Relaxed point defects in MoSe2WS2 (P-6m2)

Each is one defect in a periodic cell, named by the atoms that it adds and removes. Nearby atoms may have rearranged, and its site needn't be the most stable one. Unless it was free, the lattice is the bulk crystal's, which may come from another functional.

One S vacancy (Mo9S17Se18W9, charge -2), relaxed in r2SCAN+rVV10:
53
Lattice="9.7025 0 0 4.8513 8.4026 0 0 0 12.8358" pbc="T T T"
Mo 6.486 0.009 0.001
Mo 4.872 2.803 0.01
Mo 8.099 2.805 0.008
Mo 6.487 5.614 0.005
Mo 9.722 5.607 0
Se 3.247 1.879 1.688
Se 6.489 1.872 1.697
Se 9.731 1.876 1.686
Se 4.87 4.684 1.687
Se 8.107 4.682 1.689
Se 11.341 4.683 1.683
Se 6.488 7.49 1.689
Se 9.721 7.481 1.687
Se 12.962 7.486 1.686
S 3.164 3.732 4.836
S 9.756 3.716 4.841
S 4.726 0.94 4.893
S 8.168 0.936 4.879
S 6.452 3.704 4.859
S 11.312 6.547 4.875
S 4.886 6.564 4.883
S 8.029 6.56 4.883
W 6.449 1.839 6.393
W 3.046 1.925 6.407
W 9.843 1.884 6.397
W 4.822 4.643 6.396
W 8.083 4.637 6.39
W 11.313 4.673 6.415
W 9.662 7.437 6.403
W 12.947 7.453 6.403
W 6.462 7.416 6.507
S 4.786 0.948 7.9
S 8.121 0.948 7.905
S 6.457 3.695 7.91
S 9.686 3.699 7.935
S 11.31 6.552 7.947
S 1.607 0.885 7.992
S 3.224 3.72 7.956
S 4.824 6.487 7.964
S 8.1 6.477 7.96
Se 9.719 1.882 11.149
Se 11.34 4.683 11.146
Se 6.49 7.478 11.149
Se 12.956 7.485 11.147
Se 3.259 1.884 11.15
Se 6.488 1.878 11.15
Se 4.875 4.677 11.157
Se 8.103 4.677 11.155
Se 9.723 7.482 11.151
Mo 0.02 0.008 12.832
Mo 3.249 0.01 12.834
Mo 1.634 2.815 12.832
Mo 3.247 5.613 12.834

One Se vacancy (Mo9S18Se17W9, charge -2), relaxed in r2SCAN+rVV10:
53
Lattice="9.7025 0 0 4.8513 8.4026 0 0 0 12.8358" pbc="T T T"
Mo 3.242 0.001 0.004
Mo 6.484 0.026 0.015
Mo 4.848 2.803 0.033
Mo 6.466 5.622 0.037
Mo 9.679 5.581 0.009
Mo 12.937 5.609 0.037
Se 3.189 1.835 1.713
Se 6.557 1.891 1.679
Se 8.117 4.604 1.689
Se 11.279 4.565 1.668
Se 4.845 4.678 1.717
Se 9.724 7.463 1.679
Se 6.474 7.553 1.719
Se 13.009 7.568 1.674
S 1.609 0.932 4.87
S 4.848 0.928 4.873
S 8.085 0.933 4.867
S 3.226 3.732 4.869
S 6.465 3.734 4.871
S 9.693 3.724 4.872
S 4.838 6.531 4.871
S 8.075 6.533 4.862
S 11.317 6.528 4.863
W 3.224 1.864 6.406
W 6.47 1.86 6.409
W 9.692 1.855 6.416
W 4.842 4.661 6.409
W 8.076 4.677 6.408
W 11.31 4.664 6.409
W 9.691 7.45 6.405
W 6.457 7.459 6.406
W 12.92 7.465 6.407
S 1.616 0.927 7.948
S 4.846 0.924 7.941
S 3.228 3.731 7.949
S 6.467 3.733 7.949
S 9.691 3.734 7.948
S 4.839 6.531 7.946
S 8.075 6.538 7.95
S 8.077 0.927 7.951
S 11.312 6.527 7.951
Se 6.453 1.884 11.149
Se 9.687 1.891 11.076
Se 8.057 4.707 11.141
Se 3.239 1.883 11.161
Se 11.334 4.63 11.2
Se 4.839 4.683 11.206
Se 6.46 7.476 11.162
Se 9.73 7.463 11.171
Se 12.976 7.495 11.195
Mo 8.102 2.826 12.746
Mo 0.09 0.115 12.813
Mo 1.567 2.65 12.822

One Se vacancy (Mo9S18Se17W9, charge -1, atomic moments summing to 0.9 μB), relaxed in r2SCAN+rVV10:
53
Lattice="9.7025 0 0 4.8513 8.4026 0 0 0 12.8358" pbc="T T T"
Mo 3.23 0.006 0.007
Mo 6.495 0.014 0.019
Mo 4.853 2.802 0.036
Mo 3.244 5.606 0.039
Mo 6.474 5.617 0.037
Mo 9.699 5.584 0.014
Se 3.177 1.85 1.701
Se 6.556 1.884 1.684
Se 8.127 4.609 1.691
Se 11.288 4.585 1.676
Se 4.857 4.674 1.72
Se 9.721 7.471 1.681
Se 6.457 7.553 1.707
Se 13.009 7.557 1.681
S 1.604 0.933 4.868
S 4.844 0.93 4.866
S 8.081 0.933 4.866
S 3.224 3.729 4.868
S 6.46 3.729 4.869
S 9.694 3.725 4.868
S 4.842 6.53 4.869
S 8.077 6.53 4.865
S 11.313 6.529 4.865
W 3.223 1.859 6.407
W 6.458 1.859 6.407
W 9.69 1.86 6.415
W 4.839 4.66 6.408
W 8.075 4.661 6.407
W 11.308 4.66 6.407
W 6.458 7.462 6.405
W 9.692 7.46 6.405
W 12.925 7.463 6.406
S 1.611 0.926 7.949
S 4.842 0.926 7.946
S 8.074 0.927 7.95
S 3.226 3.729 7.948
S 6.46 3.729 7.948
S 9.693 3.733 7.95
S 4.843 6.53 7.946
S 8.078 6.532 7.945
S 11.311 6.53 7.947
Se 9.692 1.888 11.078
Se 8.072 4.7 11.147
Se 3.234 1.89 11.169
Se 6.459 1.878 11.155
Se 11.34 4.645 11.193
Se 4.851 4.677 11.207
Se 6.462 7.474 11.16
Se 9.724 7.47 11.179
Se 12.97 7.483 11.185
Mo 0.065 0.095 12.8
Mo 11.259 2.701 12.814
Mo 8.113 2.815 12.765

One W vacancy (Mo9S18Se18W8, charge -1, atomic moments summing to 0.9 μB), relaxed in r2SCAN+rVV10:
53
Lattice="9.7025 0 0 4.8513 8.4026 0 0 0 12.8358" pbc="T T T"
Se 3.247 1.873 1.679
Se 6.482 1.874 1.679
Se 9.716 1.875 1.68
Se 4.865 4.676 1.677
Se 8.099 4.675 1.679
Se 11.331 4.676 1.679
Se 6.482 7.477 1.677
Se 9.715 7.477 1.677
Se 12.948 7.479 1.68
S 1.679 0.877 4.861
S 4.856 0.919 4.883
S 8.026 0.877 4.869
S 3.22 3.723 4.891
S 6.494 3.703 4.905
S 9.681 3.781 4.88
S 8.1 6.534 4.859
S 11.298 6.517 4.873
S 4.851 6.568 4.897
W 3.215 1.821 6.397
W 6.464 1.805 6.431
W 4.853 4.665 6.41
W 8.143 4.688 6.41
W 11.271 4.665 6.417
W 6.535 7.496 6.41
W 9.698 7.455 6.41
W 12.873 7.49 6.394
S 1.655 0.871 7.938
S 4.827 0.916 7.939
S 3.22 3.717 7.925
S 6.49 3.714 7.929
S 9.696 3.79 7.948
S 11.309 6.532 7.944
S 4.844 6.573 7.912
S 8.005 0.889 7.965
S 8.102 6.53 7.959
Se 3.246 1.874 11.145
Se 6.482 1.874 11.145
Se 9.716 1.876 11.145
Se 4.864 4.677 11.148
Se 8.099 4.676 11.146
Se 11.331 4.676 11.146
Se 6.481 7.478 11.145
Se 9.715 7.477 11.148
Se 12.949 7.478 11.146
Mo 0.008 0.004 12.83
Mo 3.241 0.005 12.83
Mo 6.479 0.005 12.83
Mo 1.626 2.805 12.831
Mo 4.86 2.803 12.83
Mo 8.094 2.804 12.83
Mo 3.241 5.607 12.831
Mo 6.479 5.606 12.83
Mo 9.711 5.603 12.831

S in place of one Mo atom (Mo8S19Se18W9, charge +2), relaxed in r2SCAN+rVV10:
54
Lattice="9.7025 0 0 4.8513 8.4026 0 0 0 12.8358" pbc="T T T"
S 0.071 0.067 0.009
Mo 3.184 5.516 0.003
Mo 6.513 5.513 0.001
Se 9.685 1.93 1.636
Se 6.499 7.428 1.634
Se 12.954 7.473 1.62
Se 3.176 1.835 1.671
Se 6.468 1.875 1.666
Se 4.857 4.646 1.672
Se 8.124 4.692 1.734
Se 11.321 4.699 1.766
Se 9.731 7.461 1.766
S 1.612 0.929 4.882
S 4.847 0.929 4.882
S 8.082 0.929 4.881
S 3.231 3.728 4.883
S 6.466 3.728 4.883
S 9.702 3.728 4.885
S 4.848 6.529 4.881
S 8.082 6.534 4.884
S 11.322 6.533 4.881
W 3.224 1.858 6.418
W 6.462 1.858 6.419
W 9.694 1.859 6.418
W 4.843 4.661 6.418
W 8.079 4.661 6.418
W 11.315 4.662 6.418
W 6.46 7.46 6.418
W 9.698 7.462 6.418
W 12.931 7.462 6.418
S 1.612 0.928 7.954
S 4.846 0.931 7.954
S 8.081 0.931 7.956
S 3.23 3.73 7.954
S 6.464 3.732 7.953
S 9.701 3.729 7.952
S 4.848 6.531 7.955
S 8.082 6.536 7.952
S 11.321 6.537 7.955
Se 8.12 4.699 11.098
Se 11.324 4.704 11.068
Se 9.725 7.462 11.062
Se 3.175 1.837 11.158
Se 6.468 1.877 11.161
Se 9.689 1.923 11.201
Se 4.856 4.648 11.163
Se 6.497 7.424 11.2
Se 12.957 7.472 11.214
Mo 4.809 2.763 12.833
Mo 8.038 2.895 12.831
Mo 11.345 2.944 12.833
Mo 9.736 5.627 12.833
Mo 8.218 8.352 12.833
Mo 11.219 8.389 12.827

S in place of one Mo atom (Mo8S19Se18W9, charge -2), relaxed in r2SCAN+rVV10:
54
Lattice="9.7025 0 0 4.8513 8.4026 0 0 0 12.8358" pbc="T T T"
Mo 4.868 2.777 0.002
Mo 8.148 2.842 -0.001
Mo 3.23 5.526 0.002
Mo 6.465 5.59 0.004
Mo 9.738 5.616 0.001
Mo 8.116 8.354 0.003
Mo 11.28 8.358 -0.001
Se 3.231 1.842 1.658
Se 6.5 1.867 1.682
Se 9.786 1.973 1.732
Se 4.88 4.641 1.684
Se 8.093 4.695 1.671
Se 11.34 4.714 1.745
Se 6.49 7.449 1.701
Se 12.94 7.419 1.71
Se 9.709 7.463 1.714
S 1.609 0.924 4.876
S 4.844 0.928 4.879
S 8.079 0.929 4.876
S 3.229 3.728 4.877
S 6.464 3.733 4.878
S 9.691 3.731 4.877
S 4.846 6.529 4.878
S 8.074 6.534 4.871
S 11.313 6.532 4.878
W 3.222 1.858 6.419
W 6.462 1.86 6.417
W 9.693 1.859 6.419
W 4.844 4.659 6.42
W 8.077 4.672 6.42
W 11.31 4.662 6.414
W 6.464 7.458 6.419
W 9.688 7.454 6.419
W 12.927 7.463 6.417
S 1.61 0.925 7.961
S 4.845 0.926 7.958
S 8.079 0.928 7.96
S 3.225 3.729 7.958
S 6.466 3.729 7.961
S 9.697 3.73 7.958
S 4.847 6.53 7.961
S 8.077 6.532 7.97
S 11.314 6.53 7.957
Se 9.785 1.978 11.103
Se 11.339 4.72 11.09
Se 12.937 7.419 11.122
Se 6.481 7.452 11.147
Se 9.704 7.465 11.124
Se 3.233 1.842 11.179
Se 6.497 1.868 11.152
Se 4.881 4.644 11.159
Se 8.088 4.698 11.167
S 9.021 0.456 12.826
Mo 11.36 2.923 12.833

S in place of one Mo atom (Mo8S19Se18W9, charge -1, atomic moments summing to 0.8 μB), relaxed in r2SCAN+rVV10:
54
Lattice="9.7025 0 0 4.8513 8.4026 0 0 0 12.8358" pbc="T T T"
Mo 4.868 2.782 0.001
Mo 8.139 2.839 -0.001
Mo 11.362 2.883 0
Mo 3.236 5.539 0.001
Mo 6.489 5.599 0.004
Mo 9.729 5.625 0.002
Mo 8.118 8.358 0.005
Se 3.241 1.847 1.668
Se 6.497 1.869 1.682
Se 9.772 1.964 1.735
Se 4.882 4.655 1.68
Se 8.101 4.687 1.677
Se 11.336 4.701 1.722
Se 12.932 7.42 1.709
Se 6.493 7.452 1.676
Se 9.716 7.468 1.715
S 1.609 0.926 4.878
S 4.844 0.929 4.879
S 8.079 0.928 4.878
S 3.227 3.729 4.878
S 6.462 3.73 4.879
S 9.694 3.731 4.88
S 4.844 6.53 4.877
S 8.076 6.533 4.875
S 11.312 6.532 4.88
W 3.222 1.858 6.418
W 6.461 1.859 6.418
W 9.693 1.858 6.418
W 4.842 4.66 6.419
W 8.076 4.666 6.418
W 11.31 4.661 6.417
W 6.461 7.459 6.418
W 9.689 7.458 6.419
W 12.927 7.462 6.418
S 1.61 0.925 7.96
S 4.844 0.928 7.957
S 8.079 0.927 7.959
S 3.227 3.728 7.958
S 6.463 3.729 7.958
S 9.695 3.731 7.956
S 4.846 6.529 7.959
S 8.076 6.531 7.963
S 11.313 6.53 7.957
Se 9.77 1.974 11.097
Se 11.335 4.705 11.115
Se 12.926 7.42 11.118
Se 9.71 7.471 11.124
Se 3.24 1.846 11.172
Se 6.495 1.871 11.152
Se 4.883 4.656 11.16
Se 8.097 4.692 11.163
Se 6.484 7.457 11.177
S 9.015 0.448 12.826
Mo 11.287 8.367 12.834

Se in place of one Mo atom (Mo8S18Se19W9, charge +2), relaxed in r2SCAN+rVV10:
54
Lattice="9.7025 0 0 4.8513 8.4026 0 0 0 12.8358" pbc="T T T"
Se 0.082 0.06 0.006
Mo 6.534 5.528 0
Mo 12.855 5.503 0.003
Se 3.192 1.845 1.68
Se 6.469 1.877 1.663
Se 9.68 1.98 1.68
Se 4.862 4.669 1.668
Se 8.129 4.688 1.717
Se 6.553 7.391 1.689
Se 12.892 7.438 1.656
Se 11.317 4.686 1.775
Se 9.719 7.463 1.756
S 1.613 0.928 4.882
S 4.847 0.928 4.882
S 8.081 0.93 4.881
S 3.232 3.728 4.884
S 6.465 3.729 4.881
S 9.701 3.728 4.886
S 4.848 6.529 4.881
S 8.083 6.532 4.886
S 11.32 6.532 4.882
W 3.224 1.857 6.419
W 6.461 1.859 6.418
W 9.694 1.858 6.418
W 4.844 4.66 6.418
W 8.077 4.659 6.418
W 11.314 4.662 6.418
W 6.461 7.459 6.418
W 9.698 7.462 6.42
W 12.929 7.462 6.417
S 1.613 0.928 7.954
S 4.847 0.932 7.954
S 8.08 0.93 7.954
S 3.23 3.731 7.953
S 6.463 3.731 7.954
S 9.699 3.728 7.951
S 4.847 6.531 7.954
S 8.082 6.532 7.951
S 11.32 6.536 7.955
Se 8.127 4.695 11.113
Se 11.32 4.692 11.059
Se 6.552 7.389 11.144
Se 9.713 7.464 11.073
Se 3.191 1.847 11.151
Se 6.467 1.877 11.163
Se 9.685 1.973 11.156
Se 4.859 4.671 11.168
Se 12.895 7.437 11.178
Mo 4.811 2.781 12.834
Mo 8.055 2.886 12.828
Mo 11.356 2.937 12.835
Mo 9.748 5.624 12.834
Mo 8.2 8.381 12.833
Mo 11.207 8.385 12.828
